Relaxed surfaces of SrLa4Si3O13 (P-3)

Miller indices refer to the conventional cell with roughly a = 9.7 Å, c = 7.3 Å. A slab's termination, or an adsorbate's site, needn't be the most stable one. Unless it was free, the lattice is the bulk crystal's, which may come from another functional.

A (0001) slab (16 La, 52 O, 12 Si and 4 Sr atoms), relaxed in r2SCAN:
84
Lattice="9.7046 0 0 -4.8523 8.4045 0 0 0 30.093" pbc="T T F"
La 0 5.603 8.149
O -0.533 3.224 8.319
O 2.327 6.331 8.319
O -1.794 7.254 8.319
O 3.599 1.316 9.441
O 6.765 2.459 9.441
O 4.192 4.629 9.441
O 0 0 9.451
Si -1.581 3.302 9.589
Si 2.783 5.385 9.589
Si -1.203 8.123 9.589
La 7.393 0.106 9.711
La 1.248 1.949 9.711
La 5.916 6.349 9.711
O 1.463 4.437 9.794
O -1.741 4.919 9.794
O 0.278 7.453 9.794
O -0.766 2.704 10.89
O 2.894 6.389 10.89
O -2.128 7.716 10.89
Sr 4.852 2.801 11.058
Sr 0 5.603 11.582
O 6.982 0.601 12.014
O 1.881 2.058 12.014
O 5.694 5.746 12.014
O 4.544 1.041 13.064
O 6.531 3.414 13.064
O 3.482 3.949 13.064
Si 5.954 0.253 13.237
La -1.051 2.069 13.232
Si 2.094 3.121 13.237
Si 6.508 5.03 13.237
La 3.586 6.46 13.232
La -2.536 8.28 13.232
O 0 0 13.381
O 0.793 4.077 13.352
O -1.718 5.679 13.352
O 0.925 7.052 13.352
O 6.689 0.862 14.576
O 2.254 2.181 14.576
O 5.614 5.362 14.576
La 4.852 2.801 14.903
La 0 5.603 15.19
O -0.762 3.043 15.517
O 2.598 6.223 15.517
O -1.836 7.543 15.517
O 0 0 16.712
O 3.927 1.352 16.741
O 6.57 2.725 16.741
O 4.06 4.327 16.741
La 7.388 0.124 16.861
La 1.266 1.944 16.861
Si -1.656 3.374 16.856
Si 2.758 5.283 16.856
La 5.903 6.336 16.861
Si -1.102 8.151 16.856
O 1.37 4.456 17.029
O -1.678 4.99 17.029
O 0.308 7.363 17.029
O -0.841 2.658 18.079
O 2.971 6.347 18.079
O -2.13 7.804 18.079
Sr 4.852 2.801 18.51
Sr 0 5.603 19.035
O 6.98 0.689 19.203
O 1.959 2.015 19.203
O 5.618 5.7 19.203
O 4.574 0.951 20.299
O 6.593 3.486 20.299
O 3.389 3.967 20.299
La -1.064 2.055 20.382
La 3.604 6.456 20.382
La -2.541 8.298 20.382
Si 6.055 0.282 20.504
Si 2.069 3.02 20.504
Si 6.433 5.103 20.504
O 0 0 20.642
O 0.66 3.775 20.652
O -1.913 5.945 20.652
O 1.253 7.088 20.652
O 6.646 1.15 21.774
O 2.525 2.074 21.774
O 5.385 5.181 21.774
La 4.852 2.801 21.944
